Relaxed surfaces of BeLiN8V2Sc5 (P2/m)

Miller indices refer to the conventional cell with roughly a = 5.4 Å, b = 3.1 Å, c = 20.3 Å, beta = 90.1°. A slab's termination, or an adsorbate's site, needn't be the most stable one. Unless it was free, the lattice is the bulk crystal's, which may come from another functional.

A (001) slab (4 Be, 4 Li, 32 N, 20 Sc and 8 V atoms), relaxed in r2SCAN:
68
Lattice="5.3978 0 0 0.0323 6.2324 0 0 0 33.9825" pbc="T T F"
Li 1.838 1.499 7.248
Li 1.854 4.615 7.248
Be 4.521 3.084 7.74
Be 4.537 6.2 7.74
N 3.766 1.517 8.009
N 3.782 4.633 8.009
N 0.81 3.04 8.114
N 0.826 6.157 8.114
V 0.128 1.559 9.33
V 2.581 3.076 9.296
V 0.144 4.675 9.33
V 2.597 6.192 9.296
N 4.526 3.088 10.437
N 4.542 6.205 10.437
N 1.802 1.55 10.472
N 1.818 4.667 10.472
Sc 3.614 1.533 11.737
Sc 3.63 4.65 11.737
Sc 0.918 3.1 11.783
Sc 0.934 6.217 11.783
N 0.008 1.542 13.067
N 2.722 3.1 13.059
N 0.025 4.659 13.067
N 2.738 6.216 13.059
Sc 1.814 1.542 14.376
Sc 4.516 3.1 14.372
Sc 1.83 4.658 14.376
Sc 4.532 6.216 14.372
N 3.609 1.543 15.682
N 0.92 3.101 15.681
N 3.626 4.659 15.682
N 0.936 6.217 15.681
Sc 0.012 1.544 16.991
Sc 2.719 3.102 16.991
Sc 0.028 4.66 16.991
Sc 2.735 6.218 16.991
N 1.812 1.544 18.301
N 4.517 3.102 18.301
N 1.828 4.66 18.301
N 4.533 6.218 18.301
Sc 3.607 1.545 19.606
Sc 0.922 3.103 19.611
Sc 3.623 4.661 19.606
Sc 0.938 6.219 19.611
N 0.015 1.545 20.916
N 2.716 3.103 20.924
N 0.031 4.661 20.916
N 2.732 6.219 20.924
Sc 1.807 1.554 22.245
Sc 4.519 3.103 22.2
Sc 1.823 4.67 22.245
Sc 4.536 6.219 22.2
N 3.619 1.537 23.511
N 0.912 3.115 23.545
N 3.635 4.653 23.511
N 0.928 6.231 23.545
V 2.84 0.011 24.687
V 5.293 1.528 24.652
V 2.856 3.128 24.687
V 5.309 4.644 24.652
N 4.611 0.047 25.868
N 4.627 3.163 25.868
N 1.655 1.57 25.974
N 1.671 4.687 25.974
Be 0.901 0.003 26.242
Be 0.917 3.119 26.242
Li 3.583 1.588 26.734
Li 3.599 4.704 26.734
